Relaxed structures from a DFT study of these cases:
- the reaction Mo(CO)6 → MoC6O6(NH2)* (in which the surface's Si-N bond parts, with what it took from the surface in brackets) at a full inhibitor layer of butanal (bound by butanal → C4H8O*; 0.9 per nm²) on amorphous Si3N4 with 4.3 NH2 and 4.3 NH per nm²
- the reaction [C4H8O]* + Mo(CO)6 → [C4H8O]Mo(CO)5* + CO at a full inhibitor layer of butanal (bound by butanal → C4H8O*; 0.9 per nm²) on amorphous Si3N4 with 4.3 NH2 and 4.3 NH per nm²
- Mo(CO)6 adsorbed on a full inhibitor layer of butanal (bound by butanal → C4H8O*; 0.9 per nm²) on amorphous Si3N4 with 4.3 NH2 and 4.3 NH per nm²
- the reaction Mo(CO)6 → Mo(CO)5* + CO at a full inhibitor layer of butanal (bound by butanal → C4H8O*; 0.9 per nm²) on amorphous Si3N4 with 4.3 NH2 and 4.3 NH per nm²

They can include metastable forms and reference structures, such as a clean host or a free molecule. Learned potentials proposed many of the starting structures, and made any amorphous part.

A slab (C10H36MoN46O7Si31), relaxed in r2SCAN+rVV10 with the first 39 atoms held:
131
Lattice="10.7284 0 0 0.5929 10.8538 0 0 0 27.5" pbc="T T F"
H 2.188 4.547 6
H 5.754 2.33 6.18
H 10.494 4.261 6.169
H 3.997 7.335 6.398
H 6.981 8.052 6.417
H 3.483 2.948 6.589
H 6.258 10.457 6.727
H 5.228 4.859 6.786
Si 1.007 4.577 6.898
H 1.956 8.568 7.009
H 10.335 1.802 7.178
N 3.734 6.919 7.282
Si 5.192 1.868 7.478
N 3.711 2.662 7.536
N 8.811 6.255 7.483
H 2.967 10.382 7.474
N 5.474 0.144 7.553
H 8.732 0.884 7.605
H 11.187 8.916 7.608
N 0.959 6.191 7.706
Si 7.428 7.49 7.714
N 8.138 0.096 7.828
Si 4.791 5.75 7.882
Si 2.231 7.385 7.867
N 10.335 8.554 8.019
N 1.193 3.546 8.275
Si 10.277 6.88 8.401
N 3.258 10.443 8.433
Si 10.619 2.415 8.501
N 6.178 6.616 8.522
Si 6.697 0.455 8.707
N 6.376 2.136 8.839
Si 2.889 3.427 8.774
Si 9.291 9.658 8.783
Si 8.696 4.95 8.914
N 7.897 8.588 8.904
N 9.094 3.269 8.985
N 3.942 4.813 9.137
N 2.371 7.853 9.543
Si 2.243 0.799 9.615
N 0.53 1.12 9.592
Si 3.468 9.265 9.635
Si 7.501 3.028 9.832
N 9.795 5.991 9.792
N 7.274 4.74 9.888
N 3.067 2.265 10.005
N 4.981 8.669 9.957
Si 6.632 8.938 10.011
Si 6.395 6.182 10.203
N 7.131 10.543 10.32
N 9.725 10.467 10.334
Si 3.892 5.093 10.822
N 3.362 10.555 10.821
Si 10.565 0.229 11.009
Si 1.967 7.093 11.122
N 6.903 7.611 11.115
N 4.984 6.273 11.208
N 2.281 5.361 11.305
N 7.812 2.455 11.445
Si 10.028 5.779 11.45
Si 8.439 10.33 11.475
Si 3.654 2.467 11.627
N 4.636 3.804 11.591
Si 4.786 7.948 11.568
N 10.504 4.144 11.787
N 0.391 7.079 11.827
N 3.097 8.017 12.06
N 0.888 9.697 12.063
N 4.767 1.284 12.201
N 8.869 8.824 12.216
Si 4.391 10.735 12.246
N 10.526 1.411 12.279
Si 9.455 2.789 12.262
Si 1.414 4.263 12.392
Si 6.481 1.766 12.518
H 5.105 4.031 12.463
N 8.68 6.039 12.473
Si 7.848 7.513 12.524
N 2.239 2.745 12.615
Si 10.494 8.511 12.58
N 5.257 9.304 12.576
N 7.418 0.38 12.875
Si 2.325 9.321 12.957
H 8.514 5.339 13.186
N 2.414 0.038 13.322
Si 1.305 1.409 13.274
H 5.808 9.18 13.418
H 7.875 10.649 13.688
N 6.241 2.885 13.795
N 9.077 3.222 13.909
N 1.195 4.848 14.016
N 7.042 7.68 14.048
H 0.748 5.751 14.126
H 7.055 3.347 14.182
O 10.369 8.346 14.237
H 9.839 3.766 14.308
H 6.344 6.992 14.299
H 2.199 7.482 14.347
N 1.983 8.47 14.425
H 8.871 2.44 14.52
H 5.525 2.672 14.47
O 4.425 5.72 14.516
H 1.976 4.763 14.65
H 7.713 7.769 14.803
N 0.834 1.54 14.919
C 0.741 8.7 15.093
H 0.341 2.351 15.257
H 0.66 9.776 15.295
C 4.389 5.153 15.509
H 1.542 1.248 15.576
O 4.003 1.282 16.123
H 0.449 6.854 16.114
C 0.607 7.905 16.383
C 4.114 2.345 16.525
H 2.677 7.565 16.824
H 2.509 10.006 16.766
H 10.424 8.234 16.892
O 7.523 3.801 17.004
C 6.401 3.958 17.142
Mo 4.371 4.216 17.33
C 1.813 8.033 17.308
C 2.326 4.42 17.455
O 1.189 4.506 17.515
C 2.171 9.473 17.657
H 1.31 10.006 18.069
C 4.663 6.049 18.227
H 1.617 7.464 18.223
H 2.975 9.51 18.394
O 4.84 7.052 18.74
C 4.409 3.344 19.195
O 4.438 2.864 20.229

A slab (C10H36MoN46O7Si31), relaxed in r2SCAN+rVV10 with the first 39 atoms held:
131
Lattice="10.7284 0 0 0.5929 10.8538 0 0 0 27.5" pbc="T T F"
H 2.188 4.547 6
H 5.754 2.33 6.18
H 10.494 4.261 6.169
H 3.997 7.335 6.398
H 6.981 8.052 6.417
H 3.483 2.948 6.589
H 6.258 10.457 6.727
H 5.228 4.859 6.786
Si 1.007 4.577 6.898
H 1.956 8.568 7.009
H 10.335 1.802 7.178
N 3.734 6.919 7.282
Si 5.192 1.868 7.478
N 3.711 2.662 7.536
N 8.811 6.255 7.483
H 2.967 10.382 7.474
N 5.474 0.144 7.553
H 8.732 0.884 7.605
H 11.187 8.916 7.608
N 0.959 6.191 7.706
Si 7.428 7.49 7.714
N 8.138 0.096 7.828
Si 4.791 5.75 7.882
Si 2.231 7.385 7.867
N 10.335 8.554 8.019
N 1.193 3.546 8.275
Si 10.277 6.88 8.401
N 3.258 10.443 8.433
Si 10.619 2.415 8.501
N 6.178 6.616 8.522
Si 6.697 0.455 8.707
N 6.376 2.136 8.839
Si 2.889 3.427 8.774
Si 9.291 9.658 8.783
Si 8.696 4.95 8.914
N 7.897 8.588 8.904
N 9.094 3.269 8.985
N 3.942 4.813 9.137
N 2.371 7.853 9.543
Si 2.237 0.797 9.615
N 0.524 1.116 9.593
Si 3.468 9.265 9.631
Si 7.502 3.028 9.832
N 9.796 5.986 9.79
N 7.273 4.739 9.886
N 3.064 2.263 10.003
N 4.98 8.668 9.96
Si 6.634 8.934 10.014
Si 6.398 6.182 10.202
N 7.132 10.54 10.322
N 9.724 10.452 10.345
Si 3.892 5.101 10.82
N 3.357 10.551 10.82
Si 10.561 0.226 11.018
Si 1.962 7.098 11.123
N 6.925 7.602 11.102
N 4.986 6.279 11.215
N 2.28 5.368 11.3
N 7.817 2.457 11.445
Si 10.027 5.777 11.448
Si 8.434 10.325 11.486
Si 3.655 2.473 11.623
N 4.637 3.81 11.585
Si 4.77 7.953 11.569
N 10.509 4.148 11.798
N 11.11 7.085 11.812
N 3.087 8.019 12.074
N 0.877 9.7 12.089
N 4.769 1.29 12.194
Si 4.395 10.739 12.237
N 10.533 1.415 12.281
Si 9.459 2.792 12.266
N 8.854 8.829 12.259
Si 1.42 4.277 12.4
Si 6.483 1.772 12.518
H 5.11 4.036 12.454
N 8.682 6.033 12.473
Si 7.838 7.501 12.528
N 2.244 2.758 12.613
Si 10.486 8.5 12.592
N 5.265 9.306 12.562
N 7.419 0.389 12.88
Si 2.321 9.334 12.969
H 8.529 5.338 13.193
N 2.423 0.051 13.316
Si 1.316 1.422 13.271
H 5.75 9.159 13.441
H 7.846 10.65 13.682
N 6.235 2.885 13.796
N 9.077 3.216 13.914
N 1.224 4.881 14.018
N 6.988 7.612 14.035
H 0.749 5.772 14.117
H 7.029 3.361 14.204
O 10.399 8.277 14.245
H 9.837 3.759 14.316
H 6.341 6.868 14.266
H 5.452 2.75 14.413
H 2.228 7.548 14.449
H 8.881 2.428 14.521
N 1.991 8.533 14.465
H 2.037 4.856 14.618
H 7.629 7.738 14.811
N 0.861 1.557 14.923
C 0.727 8.76 15.096
H 0.591 9.846 15.21
H 0.435 2.402 15.272
O 5.612 10.689 15.369
H 1.573 1.23 15.56
O 3.884 4.422 15.879
C 4.866 0.613 16.187
H 0.965 7.056 16.366
C 4.186 3.523 16.519
C 0.6 8.088 16.452
H 3.133 9.471 16.571
H 10.263 8.027 16.688
O 7.81 2.667 17.071
C 6.724 2.421 17.324
H 3.271 7.897 17.334
C 2.838 8.895 17.449
C 1.32 8.821 17.584
Mo 4.76 1.975 17.729
H 0.912 9.835 17.656
C 2.774 1.558 18.079
O 1.668 1.355 18.271
H 3.282 9.349 18.34
H 1.067 8.325 18.526
C 5.322 0.453 18.999
C 4.788 3.282 19.31
O 6.221 10.464 19.704
O 4.82 4.011 20.188

A slab (C10H36MoN46O7Si31), relaxed in r2SCAN+rVV10 with the first 39 atoms held:
131
Lattice="10.7284 0 0 0.5929 10.8538 0 0 0 27.5" pbc="T T F"
H 2.188 4.547 6
H 5.754 2.33 6.18
H 10.494 4.261 6.169
H 3.997 7.335 6.398
H 6.981 8.052 6.417
H 3.483 2.948 6.589
H 6.258 10.457 6.727
H 5.228 4.859 6.786
Si 1.007 4.577 6.898
H 1.956 8.568 7.009
H 10.335 1.802 7.178
N 3.734 6.919 7.282
Si 5.192 1.868 7.478
N 3.711 2.662 7.536
N 8.811 6.255 7.483
H 2.967 10.382 7.474
N 5.474 0.144 7.553
H 8.732 0.884 7.605
H 11.187 8.916 7.608
N 0.959 6.191 7.706
Si 7.428 7.49 7.714
N 8.138 0.096 7.828
Si 4.791 5.75 7.882
Si 2.231 7.385 7.867
N 10.335 8.554 8.019
N 1.193 3.546 8.275
Si 10.277 6.88 8.401
N 3.258 10.443 8.433
Si 10.619 2.415 8.501
N 6.178 6.616 8.522
Si 6.697 0.455 8.707
N 6.376 2.136 8.839
Si 2.889 3.427 8.774
Si 9.291 9.658 8.783
Si 8.696 4.95 8.914
N 7.897 8.588 8.904
N 9.094 3.269 8.985
N 3.942 4.813 9.137
N 2.371 7.853 9.543
Si 2.242 0.799 9.615
N 0.53 1.119 9.592
Si 3.468 9.265 9.635
Si 7.501 3.028 9.832
N 9.795 5.991 9.791
N 7.274 4.74 9.887
N 3.066 2.265 10.005
N 4.981 8.669 9.958
Si 6.632 8.938 10.011
Si 6.395 6.182 10.203
N 7.132 10.543 10.32
N 9.725 10.466 10.335
Si 3.893 5.094 10.822
N 3.362 10.555 10.821
Si 10.565 0.228 11.01
Si 1.967 7.094 11.122
N 6.905 7.611 11.114
N 4.984 6.274 11.208
N 2.281 5.361 11.305
N 7.812 2.455 11.444
Si 10.028 5.779 11.449
Si 8.44 10.33 11.475
Si 3.655 2.468 11.627
N 4.637 3.805 11.59
Si 4.784 7.948 11.569
N 10.505 4.144 11.787
N 0.39 7.079 11.825
N 3.096 8.018 12.062
N 0.887 9.697 12.066
N 4.768 1.284 12.199
N 8.869 8.825 12.218
Si 4.391 10.735 12.245
N 10.528 1.412 12.278
Si 9.456 2.789 12.262
Si 1.415 4.264 12.393
Si 6.482 1.766 12.518
H 5.106 4.031 12.462
N 8.681 6.038 12.473
Si 7.848 7.513 12.524
N 2.241 2.747 12.616
Si 10.493 8.51 12.58
N 5.258 9.304 12.575
N 7.419 0.381 12.875
Si 2.324 9.323 12.96
H 8.516 5.34 13.187
N 2.415 0.04 13.321
Si 1.307 1.41 13.274
H 5.805 9.179 13.42
H 7.875 10.649 13.688
N 6.24 2.884 13.795
N 9.076 3.222 13.908
N 1.193 4.849 14.016
N 7.042 7.678 14.048
H 0.744 5.752 14.123
H 7.053 3.348 14.183
O 10.371 8.336 14.236
H 9.837 3.767 14.308
H 6.348 6.986 14.3
H 2.205 7.489 14.358
N 1.984 8.476 14.43
H 8.872 2.439 14.52
H 5.52 2.675 14.467
O 4.415 5.732 14.496
H 1.975 4.769 14.649
H 7.714 7.77 14.802
N 0.835 1.545 14.919
C 0.738 8.702 15.094
H 0.353 2.364 15.253
H 0.648 9.778 15.292
C 4.394 5.166 15.49
H 1.548 1.256 15.573
H 0.482 6.853 16.117
O 3.983 1.299 16.159
C 0.605 7.909 16.384
C 4.113 2.366 16.544
H 2.413 10.081 16.813
H 2.68 7.645 16.853
H 10.405 8.213 16.878
O 7.548 3.819 17.011
C 6.425 3.98 17.137
Mo 4.395 4.247 17.322
C 1.792 8.074 17.328
C 2.353 4.461 17.472
O 1.218 4.553 17.553
C 2.087 9.524 17.694
H 1.2 10.017 18.1
C 4.7 6.085 18.197
H 1.605 7.491 18.235
H 2.881 9.587 18.441
O 4.884 7.092 18.7
C 4.448 3.411 19.201
O 4.479 2.961 20.248

A slab (C4H36N46OSi31), relaxed in r2SCAN+rVV10 with the first 39 atoms held:
118
Lattice="10.7284 0 0 0.5929 10.8538 0 0 0 27.5" pbc="T T F"
H 2.188 4.547 6
H 5.754 2.33 6.18
H 10.494 4.261 6.169
H 3.997 7.335 6.398
H 6.981 8.052 6.417
H 3.483 2.948 6.589
H 6.258 10.457 6.727
H 5.228 4.859 6.786
Si 1.007 4.577 6.898
H 1.956 8.568 7.009
H 10.335 1.802 7.178
N 3.734 6.919 7.282
Si 5.192 1.868 7.478
N 3.711 2.662 7.536
N 8.811 6.255 7.483
H 2.967 10.382 7.474
N 5.474 0.144 7.553
H 8.732 0.884 7.605
H 11.187 8.916 7.608
N 0.959 6.191 7.706
Si 7.428 7.49 7.714
N 8.138 0.096 7.828
Si 4.791 5.75 7.882
Si 2.231 7.385 7.867
N 10.335 8.554 8.019
N 1.193 3.546 8.275
Si 10.277 6.88 8.401
N 3.258 10.443 8.433
Si 10.619 2.415 8.501
N 6.178 6.616 8.522
Si 6.697 0.455 8.707
N 6.376 2.136 8.839
Si 2.889 3.427 8.774
Si 9.291 9.658 8.783
Si 8.696 4.95 8.914
N 7.897 8.588 8.904
N 9.094 3.269 8.985
N 3.942 4.813 9.137
N 2.371 7.853 9.543
Si 2.241 0.798 9.615
N 0.529 1.119 9.593
Si 3.467 9.266 9.635
Si 7.5 3.028 9.835
N 9.796 5.988 9.792
N 7.274 4.74 9.887
N 3.069 2.262 10
N 4.98 8.669 9.958
Si 6.632 8.938 10.011
Si 6.395 6.182 10.203
N 7.132 10.543 10.319
N 9.726 10.462 10.339
Si 3.892 5.095 10.82
N 3.358 10.553 10.822
Si 10.566 0.226 11.013
Si 1.966 7.096 11.124
N 6.903 7.611 11.113
N 4.984 6.274 11.213
N 2.28 5.364 11.299
N 7.812 2.459 11.449
Si 10.03 5.779 11.451
Si 8.437 10.332 11.479
Si 3.657 2.468 11.62
N 4.637 3.806 11.588
Si 4.785 7.95 11.568
N 10.509 4.147 11.803
N 0.388 7.082 11.823
N 3.096 8.017 12.069
N 0.886 9.697 12.074
N 4.769 1.284 12.195
N 8.861 8.826 12.229
Si 4.393 10.736 12.243
N 10.529 1.409 12.283
Si 9.458 2.788 12.268
Si 1.424 4.268 12.395
Si 6.48 1.772 12.527
H 5.103 4.026 12.463
N 8.681 6.038 12.473
Si 7.843 7.509 12.526
N 2.242 2.747 12.601
Si 10.489 8.509 12.584
N 5.262 9.306 12.572
N 7.421 0.387 12.878
Si 2.325 9.324 12.967
H 8.514 5.34 13.186
N 2.42 0.042 13.323
Si 1.314 1.416 13.272
H 5.781 9.168 13.433
H 7.875 10.654 13.689
N 6.224 2.884 13.807
N 9.075 3.215 13.915
N 1.243 4.864 14.02
N 7.017 7.644 14.045
H 0.784 5.762 14.124
H 7.033 3.342 14.206
O 10.375 8.329 14.238
H 9.829 3.769 14.312
H 6.359 6.914 14.291
H 2.196 7.509 14.405
N 1.983 8.5 14.449
H 8.892 2.424 14.523
H 5.494 2.681 14.472
H 2.053 4.815 14.624
H 7.679 7.753 14.805
N 0.856 1.582 14.919
C 0.727 8.749 15.091
H 0.425 2.444 15.216
H 0.631 9.833 15.23
H 1.596 1.334 15.561
H 0.509 6.955 16.216
C 0.577 8.031 16.42
H 2.373 10.249 16.728
H 10.343 8.328 16.851
H 2.627 7.842 17.04
C 1.708 8.309 17.407
C 1.967 9.794 17.634
H 1.048 10.326 17.894
H 1.469 7.822 18.357
H 2.686 9.95 18.44

A slab (C4H36N46OSi31), relaxed in r2SCAN+rVV10 with the first 39 atoms held:
118
Lattice="10.7284 0 0 0.5929 10.8538 0 0 0 27.5" pbc="T T F"
H 2.188 4.547 6
H 5.754 2.33 6.18
H 10.494 4.261 6.169
H 3.997 7.335 6.398
H 6.981 8.052 6.417
H 3.483 2.948 6.589
H 6.258 10.457 6.727
H 5.228 4.859 6.786
Si 1.007 4.577 6.898
H 1.956 8.568 7.009
H 10.335 1.802 7.178
N 3.734 6.919 7.282
Si 5.192 1.868 7.478
N 3.711 2.662 7.536
N 8.811 6.255 7.483
H 2.967 10.382 7.474
N 5.474 0.144 7.553
H 8.732 0.884 7.605
H 11.187 8.916 7.608
N 0.959 6.191 7.706
Si 7.428 7.49 7.714
N 8.138 0.096 7.828
Si 4.791 5.75 7.882
Si 2.231 7.385 7.867
N 10.335 8.554 8.019
N 1.193 3.546 8.275
Si 10.277 6.88 8.401
N 3.258 10.443 8.433
Si 10.619 2.415 8.501
N 6.178 6.616 8.522
Si 6.697 0.455 8.707
N 6.376 2.136 8.839
Si 2.889 3.427 8.774
Si 9.291 9.658 8.783
Si 8.696 4.95 8.914
N 7.897 8.588 8.904
N 9.094 3.269 8.985
N 3.942 4.813 9.137
N 2.371 7.853 9.543
Si 2.234 0.8 9.609
N 0.524 1.124 9.595
Si 3.459 9.267 9.639
Si 7.497 3.031 9.841
N 9.795 5.991 9.792
N 7.276 4.748 9.895
N 3.067 2.262 9.999
N 4.975 8.68 9.951
Si 6.62 8.945 9.987
Si 6.382 6.187 10.205
N 7.134 10.542 10.318
N 9.734 10.455 10.331
Si 3.894 5.086 10.821
N 3.326 10.556 10.822
Si 10.569 0.221 11.016
Si 1.995 7.103 11.136
N 6.844 7.647 11.142
N 4.969 6.276 11.194
N 2.29 5.365 11.31
N 7.802 2.456 11.455
Si 10.041 5.781 11.451
Si 8.448 10.29 11.461
Si 3.654 2.462 11.619
N 4.643 3.796 11.592
Si 4.832 7.955 11.584
N 10.511 4.144 11.793
N 0.411 7.072 11.821
N 3.124 8.044 12.084
N 0.873 9.689 12.084
N 4.754 1.263 12.182
N 8.865 8.779 12.179
Si 4.349 10.732 12.247
N 10.515 1.404 12.287
Si 9.455 2.791 12.265
Si 1.423 4.269 12.397
Si 6.466 1.743 12.521
H 5.091 4.033 12.472
N 8.706 6.047 12.491
Si 7.821 7.485 12.545
N 2.236 2.744 12.6
Si 10.486 8.484 12.573
N 5.235 9.311 12.652
N 7.339 0.3 12.844
H 6.192 9.587 12.843
Si 2.305 9.32 12.99
H 8.424 5.279 13.088
N 2.392 0.043 13.327
Si 1.302 1.421 13.278
N 6.234 2.804 13.833
H 8.116 10.764 13.756
N 9.068 3.235 13.904
N 1.237 4.858 14.024
N 6.924 7.406 13.995
H 0.766 5.751 14.131
H 7.001 3.349 14.201
H 6.166 8.033 14.217
O 10.36 8.294 14.223
H 9.819 3.797 14.298
H 8.875 2.464 14.533
H 5.469 2.656 14.472
H 2.177 7.543 14.485
N 1.952 8.532 14.483
H 2.055 4.826 14.618
H 7.441 7.138 14.819
N 0.847 1.595 14.926
C 0.673 8.791 15.077
H 0.489 2.488 15.231
H 0.555 9.882 15.153
H 1.568 1.281 15.562
H 0.735 7.1 16.381
C 0.515 8.174 16.451
H 10.193 8.262 16.744
H 2.451 8.757 17.171
C 1.408 8.838 17.491
H 1.178 9.91 17.513
H 1.496 7.186 18.895
C 1.234 8.247 18.883
H 10.926 8.333 19.218
H 1.864 8.755 19.614

A slab (C10H36MoN46O7Si31), relaxed in r2SCAN+rVV10 with the first 39 atoms held:
131
Lattice="10.7284 0 0 0.5929 10.8538 0 0 0 27.5" pbc="T T F"
H 2.188 4.547 6
H 5.754 2.33 6.18
H 10.494 4.261 6.169
H 3.997 7.335 6.398
H 6.981 8.052 6.417
H 3.483 2.948 6.589
H 6.258 10.457 6.727
H 5.228 4.859 6.786
Si 1.007 4.577 6.898
H 1.956 8.568 7.009
H 10.335 1.802 7.178
N 3.734 6.919 7.282
Si 5.192 1.868 7.478
N 3.711 2.662 7.536
N 8.811 6.255 7.483
H 2.967 10.382 7.474
N 5.474 0.144 7.553
H 8.732 0.884 7.605
H 11.187 8.916 7.608
N 0.959 6.191 7.706
Si 7.428 7.49 7.714
N 8.138 0.096 7.828
Si 4.791 5.75 7.882
Si 2.231 7.385 7.867
N 10.335 8.554 8.019
N 1.193 3.546 8.275
Si 10.277 6.88 8.401
N 3.258 10.443 8.433
Si 10.619 2.415 8.501
N 6.178 6.616 8.522
Si 6.697 0.455 8.707
N 6.376 2.136 8.839
Si 2.889 3.427 8.774
Si 9.291 9.658 8.783
Si 8.696 4.95 8.914
N 7.897 8.588 8.904
N 9.094 3.269 8.985
N 3.942 4.813 9.137
N 2.371 7.853 9.543
Si 2.217 0.797 9.61
N 0.503 1.109 9.598
Si 3.455 9.268 9.634
Si 7.5 3.031 9.839
N 9.788 5.994 9.794
N 7.273 4.745 9.887
N 4.977 8.679 9.94
N 3.05 2.261 9.997
Si 6.626 8.942 9.983
Si 6.394 6.186 10.197
N 7.135 10.535 10.33
N 9.726 10.397 10.365
Si 3.891 5.102 10.824
N 3.319 10.552 10.818
Si 10.554 0.205 11.041
Si 1.975 7.111 11.136
N 6.91 7.629 11.098
N 4.987 6.285 11.208
N 2.286 5.38 11.311
N 7.801 2.47 11.454
Si 10.039 5.779 11.452
Si 8.432 10.277 11.501
Si 3.633 2.469 11.619
N 4.624 3.804 11.593
Si 4.797 7.969 11.556
N 10.514 4.15 11.794
N 0.388 7.086 11.818
N 3.114 8.056 12.066
N 0.855 9.689 12.144
N 4.747 1.273 12.164
Si 4.344 10.743 12.242
N 10.503 1.408 12.288
Si 9.455 2.802 12.267
N 8.837 8.799 12.343
Si 1.424 4.279 12.416
Si 6.45 1.765 12.508
H 5.066 4.016 12.484
N 8.688 6.019 12.494
Si 7.822 7.46 12.529
N 2.224 2.744 12.605
N 5.239 9.311 12.63
Si 10.49 8.467 12.657
H 6.195 9.608 12.815
N 7.288 0.308 12.852
Si 2.312 9.327 13.01
H 8.534 5.289 13.182
N 2.4 0.051 13.318
Si 1.292 1.418 13.291
H 7.608 0.046 13.774
N 6.221 2.856 13.807
H 5.908 7.862 13.831
N 9.071 3.247 13.904
H 6.434 6.324 13.946
N 6.749 7.292 13.931
N 1.248 4.867 14.027
H 7.031 3.344 14.17
H 0.775 5.745 14.204
H 9.819 3.796 14.323
O 10.457 8.192 14.291
H 2.317 7.51 14.45
H 8.829 2.494 14.538
H 5.544 2.619 14.518
N 2.048 8.488 14.481
H 1.98 4.7 14.702
N 0.832 1.526 14.927
C 0.797 8.673 15.147
H 0.27 2.276 15.294
H 0.639 9.749 15.293
H 1.538 1.239 15.591
O 8.898 10.329 15.827
C 8.3 9.348 15.917
Mo 7.027 7.792 16.222
C 5.601 9.26 16.187
O 4.847 10.121 16.241
O 9.245 5.494 16.32
C 8.466 6.336 16.278
H 0.895 6.881 16.3
C 0.738 7.953 16.475
C 5.543 6.445 16.618
O 4.669 5.74 16.863
H 10.459 8.055 16.888
C 7.008 2.243 17.026
H 2.764 8.377 17.046
O 8.102 2.506 17.068
C 1.763 8.475 17.473
H 1.602 9.549 17.624
C 7.232 8.088 18.159
H 1.876 6.676 18.675
C 1.686 7.744 18.806
H 0.698 7.852 19.259
O 7.366 8.258 19.29
H 2.422 8.128 19.514

A slab (C9H36MoN46O6Si31), relaxed in r2SCAN+rVV10 with the first 39 atoms held:
129
Lattice="10.7284 0 0 0.5929 10.8538 0 0 0 27.5" pbc="T T F"
H 2.188 4.547 6
H 5.754 2.33 6.18
H 10.494 4.261 6.169
H 3.997 7.335 6.398
H 6.981 8.052 6.417
H 3.483 2.948 6.589
H 6.258 10.457 6.727
H 5.228 4.859 6.786
Si 1.007 4.577 6.898
H 1.956 8.568 7.009
H 10.335 1.802 7.178
N 3.734 6.919 7.282
Si 5.192 1.868 7.478
N 3.711 2.662 7.536
N 8.811 6.255 7.483
H 2.967 10.382 7.474
N 5.474 0.144 7.553
H 8.732 0.884 7.605
H 11.187 8.916 7.608
N 0.959 6.191 7.706
Si 7.428 7.49 7.714
N 8.138 0.096 7.828
Si 4.791 5.75 7.882
Si 2.231 7.385 7.867
N 10.335 8.554 8.019
N 1.193 3.546 8.275
Si 10.277 6.88 8.401
N 3.258 10.443 8.433
Si 10.619 2.415 8.501
N 6.178 6.616 8.522
Si 6.697 0.455 8.707
N 6.376 2.136 8.839
Si 2.889 3.427 8.774
Si 9.291 9.658 8.783
Si 8.696 4.95 8.914
N 7.897 8.588 8.904
N 9.094 3.269 8.985
N 3.942 4.813 9.137
N 2.371 7.853 9.543
Si 2.217 0.797 9.61
N 0.504 1.11 9.598
Si 3.455 9.268 9.634
Si 7.5 3.031 9.839
N 9.788 5.994 9.795
N 7.273 4.745 9.887
N 4.977 8.679 9.939
N 3.051 2.261 9.997
Si 6.626 8.942 9.983
Si 6.393 6.186 10.197
N 7.135 10.535 10.33
N 9.726 10.399 10.364
Si 3.891 5.101 10.824
N 3.32 10.553 10.818
Si 10.554 0.205 11.04
Si 1.975 7.111 11.135
N 6.909 7.63 11.099
N 4.987 6.285 11.207
N 2.286 5.379 11.311
N 7.801 2.47 11.455
Si 10.038 5.779 11.453
Si 8.432 10.278 11.5
Si 3.634 2.469 11.618
N 4.626 3.804 11.592
Si 4.797 7.969 11.556
N 10.513 4.15 11.797
N 0.388 7.085 11.818
N 3.115 8.056 12.066
N 0.855 9.688 12.142
N 4.747 1.273 12.165
Si 4.344 10.743 12.242
N 10.504 1.408 12.289
Si 9.454 2.8 12.27
N 8.838 8.799 12.34
Si 1.424 4.279 12.416
Si 6.451 1.765 12.509
H 5.069 4.016 12.483
N 8.688 6.02 12.495
Si 7.822 7.461 12.529
N 2.224 2.745 12.604
N 5.239 9.311 12.63
Si 10.49 8.468 12.656
H 6.195 9.607 12.816
N 7.288 0.307 12.852
Si 2.312 9.326 13.009
H 8.53 5.288 13.18
N 2.399 0.051 13.318
Si 1.293 1.419 13.291
H 7.612 0.048 13.773
N 6.22 2.852 13.811
H 5.905 7.859 13.828
N 9.071 3.242 13.909
N 6.751 7.298 13.933
N 1.247 4.866 14.028
H 6.445 6.327 13.96
H 7.029 3.33 14.187
H 0.775 5.745 14.2
H 9.817 3.796 14.324
O 10.456 8.194 14.29
H 8.835 2.488 14.543
H 5.533 2.616 14.512
H 2.316 7.51 14.451
N 2.046 8.487 14.48
H 1.99 4.714 14.695
N 0.84 1.534 14.928
C 0.795 8.673 15.146
H 0.31 2.307 15.294
H 0.638 9.749 15.293
H 1.546 1.234 15.586
O 8.902 10.346 15.83
C 8.299 9.368 15.92
Mo 7.006 7.826 16.223
C 5.601 9.31 16.165
O 4.858 10.183 16.208
C 8.43 6.353 16.304
H 0.888 6.879 16.297
O 9.197 5.502 16.355
C 0.735 7.952 16.474
C 5.5 6.501 16.604
O 4.605 5.82 16.838
H 10.457 8.057 16.887
H 2.764 8.368 17.043
C 1.763 8.47 17.471
H 1.605 9.544 17.623
C 7.188 8.137 18.159
H 1.869 6.669 18.671
C 1.685 7.738 18.803
H 0.699 7.85 19.259
O 7.312 8.307 19.292
H 2.425 8.117 19.51
